Relaxed structures from a DFT study of a Si dangling bond (backed by two O and one Si) near the interface of SiO2 on Si(111)

They can include metastable forms and reference structures, such as a clean host or a free molecule. Learned potentials proposed many of the starting structures, and made any amorphous part.

A reaction's end (H7O85Si182, net moment 1 μB), relaxed in HSE06:
274
Lattice="11.5491 0 0 0 13.3358 0 -0.2515 0.7446 30.4363" pbc="T T T"
Si 9.555 3.621 0.551
Si 7.618 0.209 0.664
Si 11.448 0.284 0.701
Si 1.966 3.454 0.742
Si 0.033 6.901 0.736
Si 3.757 6.936 0.745
Si 1.856 10.28 0.729
Si 5.605 10.334 0.688
Si 9.591 10.258 0.675
Si 3.785 0.394 0.788
Si 5.683 3.601 0.83
Si 7.624 6.857 0.857
Si 7.658 2.469 1.4
Si 11.467 2.51 1.442
Si 7.591 9.172 1.352
Si 1.855 12.522 1.444
Si 1.9 5.719 1.486
Si 9.616 5.802 1.485
Si 11.497 9.139 1.491
Si 3.754 9.155 1.525
Si 5.677 12.523 1.504
Si 9.549 12.472 1.478
Si 5.665 5.82 1.583
Si 3.828 2.503 1.757
Si 7.619 9.162 3.749
Si 7.654 2.474 3.786
Si 11.476 2.495 3.817
Si 1.876 5.774 3.849
Si 9.591 5.801 3.837
Si 11.482 9.144 3.838
Si 1.852 12.498 3.815
Si 9.553 12.479 3.831
Si 5.689 5.822 3.913
Si 3.778 9.151 3.865
Si 5.695 12.497 3.857
Si 3.796 2.488 4.045
Si 9.561 1.369 4.61
Si 7.646 4.697 4.598
Si 11.493 4.694 4.646
Si 1.853 8.015 4.609
Si 9.538 8.044 4.582
Si 5.716 8.06 4.629
Si 3.765 11.38 4.629
Si 7.624 11.364 4.602
Si 11.481 11.372 4.611
Si 1.828 1.363 4.658
Si 5.749 1.366 4.668
Si 3.782 4.72 4.727
Si 9.549 8.045 6.949
Si 1.837 1.357 7.011
Si 5.734 1.36 7.01
Si 9.559 1.368 6.97
Si 7.646 4.705 6.956
Si 11.488 4.701 6.992
Si 1.857 8.027 6.962
Si 5.718 8.054 6.982
Si 3.774 11.369 6.985
Si 7.635 11.361 6.964
Si 11.477 11.37 6.969
Si 3.784 4.713 7.052
Si 11.474 6.933 7.742
Si 7.648 0.24 7.769
Si 11.46 0.244 7.786
Si 3.783 0.253 7.766
Si 1.85 3.586 7.785
Si 5.731 3.593 7.761
Si 9.556 3.591 7.752
Si 3.786 6.944 7.77
Si 7.635 6.929 7.752
Si 1.842 10.247 7.752
Si 5.708 10.271 7.772
Si 9.556 10.258 7.767
Si 1.853 3.587 10.129
Si 5.739 3.592 10.104
Si 9.557 3.597 10.101
Si -0.067 6.936 10.097
Si 3.787 6.935 10.113
Si 7.642 6.938 10.111
Si 1.836 10.24 10.107
Si 5.713 10.269 10.129
Si 9.559 10.263 10.135
Si 3.784 13.577 10.124
Si 7.639 13.576 10.117
Si 11.457 13.579 10.143
Si 3.804 2.486 10.846
Si -0.086 2.478 10.89
Si 7.652 2.46 10.886
Si 1.857 5.82 10.88
Si 5.712 5.816 10.875
Si 9.566 5.824 10.879
Si -0.083 9.135 10.942
Si 3.775 9.155 10.88
Si 7.636 9.157 10.921
Si 1.842 12.457 10.884
Si 5.715 12.484 10.932
Si 9.532 12.476 10.961
Si -0.081 2.482 13.233
Si 3.82 2.482 13.183
Si 7.668 2.457 13.233
Si 1.86 5.827 13.238
Si 5.726 5.815 13.229
Si 9.585 5.829 13.227
Si 3.773 9.153 13.218
Si 1.834 12.441 13.231
Si -0.092 9.122 13.319
Si 7.638 9.157 13.287
Si 5.717 12.49 13.299
Si 9.509 12.486 13.334
Si 1.88 1.364 13.86
Si 3.788 4.699 13.925
Si 7.667 4.689 13.932
Si 5.725 1.404 14.033
Si -0.055 4.703 14.016
Si 5.692 8.041 13.983
Si 3.777 11.36 14.016
Si 9.574 1.386 14.127
Si 1.88 8.034 14.051
Si 9.516 8.007 14.131
Si 11.431 11.362 14.058
Si 7.596 11.349 14.18
Si 1.928 1.358 16.15
Si 7.653 4.665 16.245
Si 5.671 8.025 16.311
Si 5.707 1.437 16.381
Si -0.036 4.74 16.36
Si 1.896 8.037 16.402
Si 3.748 11.354 16.356
Si 11.37 11.357 16.411
Si 9.602 1.426 16.522
Si 9.476 7.947 16.524
Si 7.548 11.338 16.595
Si 3.801 13.588 17.035
Si 1.777 10.284 17.068
Si 0.057 13.611 17.07
Si 1.741 3.447 17.206
Si 9.597 3.713 17.238
Si 7.454 6.79 17.17
Si -0.03 6.952 17.172
Si 7.603 13.65 17.165
Si 5.828 3.638 17.285
Si 5.559 10.172 17.285
Si 9.484 10.162 17.304
Si 3.834 7.075 17.417
Si 3.725 4.7 17.519
H 3.754 13.603 18.514
O 1.3 2.945 18.732
O 6.96 6.451 18.729
O 1.688 10.347 18.698
O 0.49 13.718 18.667
O 7.407 0.503 18.79
O 6.421 3.813 18.838
O 9.731 3.991 18.867
O 5.275 9.94 18.914
O 9.54 9.932 18.949
H 3.675 4.583 19.013
O 4.106 7.588 18.982
Si 0.245 6.884 19.502
Si 1.112 1.578 19.567
Si 6.685 5.165 19.706
H 1.31 5.919 19.855
Si 4.54 8.859 19.905
O 10.354 6.322 20.069
O 0.67 8.35 20.108
Si 1.635 9.661 20.146
O 7.966 11.645 20.069
O 2.507 1.111 20.238
Si 9.615 4.878 20.229
Si 7.989 13.25 20.157
Si 8.891 10.358 20.367
O 9.487 13.78 20.381
O 8.042 5.008 20.564
O 3.163 9.372 20.578
O 5.395 5.346 20.684
O 0.093 1.83 20.78
O 7.984 9.221 21.06
O 5.517 8.568 21.18
O 1.075 10.766 21.169
O 10.03 10.697 21.436
O 7.132 13.739 21.395
Si 10.554 0.885 21.497
O 4.73 1.379 21.54
O 10.285 4.174 21.499
Si 3.132 1.461 21.677
Si -0.163 11.293 22.038
O 2.693 2.958 22.122
Si 6.724 9.194 22.076
O 11.266 12.898 22.07
Si 5.202 5.511 22.284
Si 5.994 0.871 22.391
O 1.377 6.828 22.593
O 6.366 10.677 22.612
O 9.922 1.831 22.656
O 6.623 6.131 22.706
O 3.925 6.42 22.733
O 2.61 13.766 22.822
Si 10.445 3.363 22.872
H 0.608 7.253 22.972
O 5.123 4.116 23.093
O 6.598 2.015 23.339
O 0.417 3.313 23.327
O 5.551 12.999 23.338
Si 1.991 3.359 23.531
O 7.092 8.439 23.481
O 0.024 10.764 23.536
Si 2.544 6.33 23.599
Si 6.051 11.588 23.901
Si 7.005 6.925 24.039
Si 6.011 3.271 24.14
O 9.708 4.119 24.075
O 2.415 4.797 24.054
Si 2.286 0.69 24.396
O 2.417 2.275 24.65
O 8.398 6.361 24.666
O 0.769 13.607 24.698
O 7.248 4.054 24.786
O 4.837 11.022 24.797
O 2.309 10.843 24.942
O 7.338 11.78 24.875
H 9.876 13.094 24.888
O 2.379 7.124 25.012
Si 0.729 10.548 24.958
Si 8.648 4.792 25.057
O 5.778 6.646 25.079
O 0.587 8.992 25.308
O 3.321 13.212 25.326
O 5.064 2.828 25.369
Si 3.555 11.632 25.57
Si 11.128 13.051 25.639
O 0.021 11.53 26.026
Si 1.48 7.91 26.099
Si 7.545 11.983 26.468
O 9.111 4.647 26.6
Si 5.729 6.265 26.656
Si 5.1 3.242 26.929
O 8.944 11.298 26.909
O 7.527 13.545 26.863
O 5.801 4.699 27.023
O 0.354 7.113 26.974
O 10.976 13.936 26.969
O 7.039 7.013 27.183
O 2.48 8.571 27.188
O 3.767 11.429 27.164
O 4.366 6.78 27.313
O 6.369 11.257 27.272
O 3.641 3.309 27.591
O 5.92 2.127 27.744
O 8.482 2.425 27.806
O 10.939 3.135 27.786
O 10.636 9.364 27.793
O 1.575 1.771 27.931
Si 9.433 3.709 27.882
Si 7.31 1.358 27.974
Si -0.022 1.649 28.047
Si 3.764 8.078 28.035
O 4.896 9.22 28.023
Si 5.019 10.826 28
O 9.476 7.046 28.092
Si 10.914 7.779 28.078
Si 9.318 10.264 28.091
O 8.078 9.231 28.246
Si 7.981 7.622 28.302
Si 2.698 2.634 28.701
O 9.248 4.428 29.327
O 7.332 0.747 29.464
O 11.099 1.087 29.497
O 0.009 7.615 29.541
O 3.377 7.705 29.543
O 9.48 11.087 29.467
O 5.064 11.341 29.519
O 3.517 1.578 29.628
O 2 3.814 29.586
O 7.301 7.226 29.693
H 1.622 10.986 29.674
H 5.271 4.362 29.786
